Relaxed surfaces of Ti2CN (Fd-3m)

Miller indices refer to the conventional cell with roughly a = 8.6 Å. A slab's termination, or an adsorbate's site, needn't be the most stable one. Unless it was free, the lattice is the bulk crystal's, which may come from another functional.

A (100) slab (8 C, 8 N and 16 Ti atoms), relaxed in RPBE:
32
Lattice="6.1045 0 0 0 6.1045 0 0 0 21.1891" pbc="T T F"
C 1.526 1.517 7.321
N 4.578 1.52 7.35
C 1.526 4.588 7.321
N 4.578 4.584 7.35
Ti 0.008 0 7.488
Ti 3.044 0 7.488
Ti 3.056 3.052 7.454
Ti 6.101 3.052 7.454
N 0.003 0 9.476
N 3.05 0 9.476
Ti 1.526 1.549 9.548
Ti 4.578 1.547 9.546
C 0.002 3.052 9.489
C 3.051 3.052 9.489
Ti 1.526 4.555 9.548
Ti 4.578 4.557 9.546
Ti 3.076 0 11.642
Ti 6.081 0 11.642
Ti 3.073 3.052 11.643
Ti 6.084 3.052 11.643
N 1.526 1.523 11.713
C 4.578 1.525 11.7
N 1.526 4.581 11.713
C 4.578 4.58 11.7
Ti 1.526 1.518 13.701
Ti 4.578 1.53 13.735
Ti 1.526 4.586 13.701
Ti 4.578 4.575 13.735
N 0.006 3.052 13.839
N 3.046 3.052 13.839
C 0.009 0 13.868
C 3.043 0 13.868

A (100) slab with H added as an adsorbate (8 C, 1 H, 8 N and 16 Ti atoms), relaxed in RPBE with the first 16 atoms held:
33
Lattice="6.1045 0 0 0 6.1045 0 0 0 21.1891" pbc="T T F"
C 1.526 1.517 6.071
N 4.578 1.52 6.1
C 1.526 4.588 6.071
N 4.578 4.584 6.1
Ti 0.008 0 6.238
Ti 3.044 0 6.238
Ti 3.056 3.052 6.204
Ti 6.101 3.052 6.204
N 0.003 0 8.226
N 3.05 0 8.226
C 0.002 3.052 8.239
C 3.051 3.052 8.239
Ti 1.526 1.549 8.298
Ti 4.578 1.547 8.296
Ti 1.526 4.555 8.298
Ti 4.578 4.557 8.296
Ti 3.078 0.001 10.38
Ti 6.078 0.001 10.379
C 4.581 1.524 10.445
Ti 3.072 3.053 10.369
Ti 6.082 3.053 10.386
C 4.581 4.582 10.445
N 1.526 1.524 10.458
N 1.526 4.582 10.458
Ti 1.562 1.554 12.421
Ti 1.562 4.555 12.421
Ti 4.549 1.557 12.461
Ti 4.549 4.552 12.461
C 3.043 0.003 12.616
N 0.011 3.054 12.59
N 3.047 3.053 12.607
C 0.005 0.001 12.707
H 0.035 0.001 13.83

A (100) slab with H added as an adsorbate (8 C, 1 H, 8 N and 16 Ti atoms), relaxed in RPBE with the first 16 atoms held:
33
Lattice="6.1045 0 0 0 6.1045 0 0 0 21.1891" pbc="T T F"
C 1.526 1.517 6.071
N 4.578 1.52 6.1
C 1.526 4.588 6.071
N 4.578 4.584 6.1
Ti 0.008 0 6.238
Ti 3.044 0 6.238
Ti 3.056 3.052 6.204
Ti 6.101 3.052 6.204
N 0.003 0 8.226
N 3.05 0 8.226
C 0.002 3.052 8.239
C 3.051 3.052 8.239
Ti 1.526 1.549 8.298
Ti 4.578 1.547 8.296
Ti 1.526 4.555 8.298
Ti 4.578 4.557 8.296
Ti 6.09 3.052 10.317
Ti 3.07 0 10.367
Ti 6.075 0 10.397
Ti 3.076 3.052 10.398
N 1.52 1.53 10.462
C 4.584 1.531 10.453
N 1.52 4.575 10.462
C 4.584 4.574 10.453
Ti 1.555 1.483 12.443
Ti 1.555 4.622 12.443
Ti 4.542 1.496 12.484
Ti 4.542 4.609 12.484
C 0.007 0 12.627
C 3.04 0 12.643
N 3.036 3.053 12.606
N 6.101 3.053 12.909
H 0.037 3.052 13.944
